Relaxed point defects in Mg2ZnTe3 (Cc)

Each is one defect in a periodic cell, named by the atoms that it adds and removes. Nearby atoms may have rearranged, and its site needn't be the most stable one. Unless it was free, the lattice is the bulk crystal's, which may come from another functional.

One interstitial Ni atom (Mg24NiTe36Zn12), relaxed in r2SCAN+rVV10 with the lattice free:
73
Lattice="9.0905 -6.7231 7.2736 9.0689 6.7296 7.3064 13.0753 0.0502 29.1292" pbc="T T T"
Zn 2.627 1.081 3.656
Te 5.235 -3.479 4.502
Te 5.125 1.098 4.522
Mg 9.14 -5.541 7.329
Mg 5.215 1.162 7.296
Te 7.854 -3.232 8.166
Te 7.833 1.046 8.28
Mg 7.813 -3.3 10.935
Mg 11.56 -1.094 10.899
Zn 7.8 1.106 10.938
Mg 11.68 3.434 10.938
Te 10.448 -3.473 11.791
Te 14.192 -1.175 11.815
Te 10.297 1.179 11.809
Te 6.55 -1.014 11.919
Te 10.397 5.711 11.919
Ni 16.145 -0.242 13.036
Zn 14.307 -0.988 14.511
Mg 10.476 -3.37 14.565
Mg 10.407 1.157 14.589
Mg 14.3 3.322 14.576
Te 13.115 -3.19 15.419
Te 9.068 -1.125 15.428
Te 16.884 -1.124 15.371
Te 12.932 5.608 15.435
Te 13.015 1.064 15.577
Mg 13.032 -3.279 18.19
Mg 16.874 -1.075 18.183
Zn 12.999 1.102 18.231
Mg 13.008 5.614 18.213
Te 15.666 -3.424 19.058
Te 15.511 1.159 19.077
Te 11.78 3.282 19.109
Te 11.756 -1.014 19.214
Mg 15.643 -3.374 21.837
Zn 19.515 -1.053 21.858
Zn 11.774 -1.046 21.877
Mg 15.644 1.156 21.859
Zn 15.629 5.656 21.887
Te 18.268 -3.226 22.725
Te 14.285 -1.107 22.718
Te 18.264 1.07 22.838
Te 14.389 3.475 22.758
Mg 18.245 -3.306 25.497
Mg 14.386 -1.146 25.496
Zn 18.238 1.106 25.498
Mg 18.214 5.602 25.514
Te 20.749 1.165 26.34
Te 16.891 -5.583 26.355
Te 13.013 1.084 26.427
Te 16.964 3.265 26.371
Te 16.995 -1.015 26.482
Zn 16.985 -1.038 29.139
Mg 20.857 1.154 29.116
Mg 16.978 3.368 29.146
Mg 20.848 -3.385 29.158
Te 19.491 -1.099 29.991
Te 19.617 3.483 29.992
Te 15.741 1.081 30.134
Te 23.467 1.055 30.125
Te 19.613 -5.67 30.174
Mg 23.405 -3.305 32.808
Mg 19.552 -1.104 32.767
Zn 23.462 1.083 32.784
Mg 19.587 3.383 32.759
Te 22.211 3.252 33.64
Te 22.165 -1.01 33.766
Zn 22.168 -1.015 36.423
Mg 26.081 1.168 36.445
Mg 22.208 3.347 36.403
Te 24.677 -1.086 37.261
Te 24.827 3.503 37.295
Zn 28.586 1.078 40.146
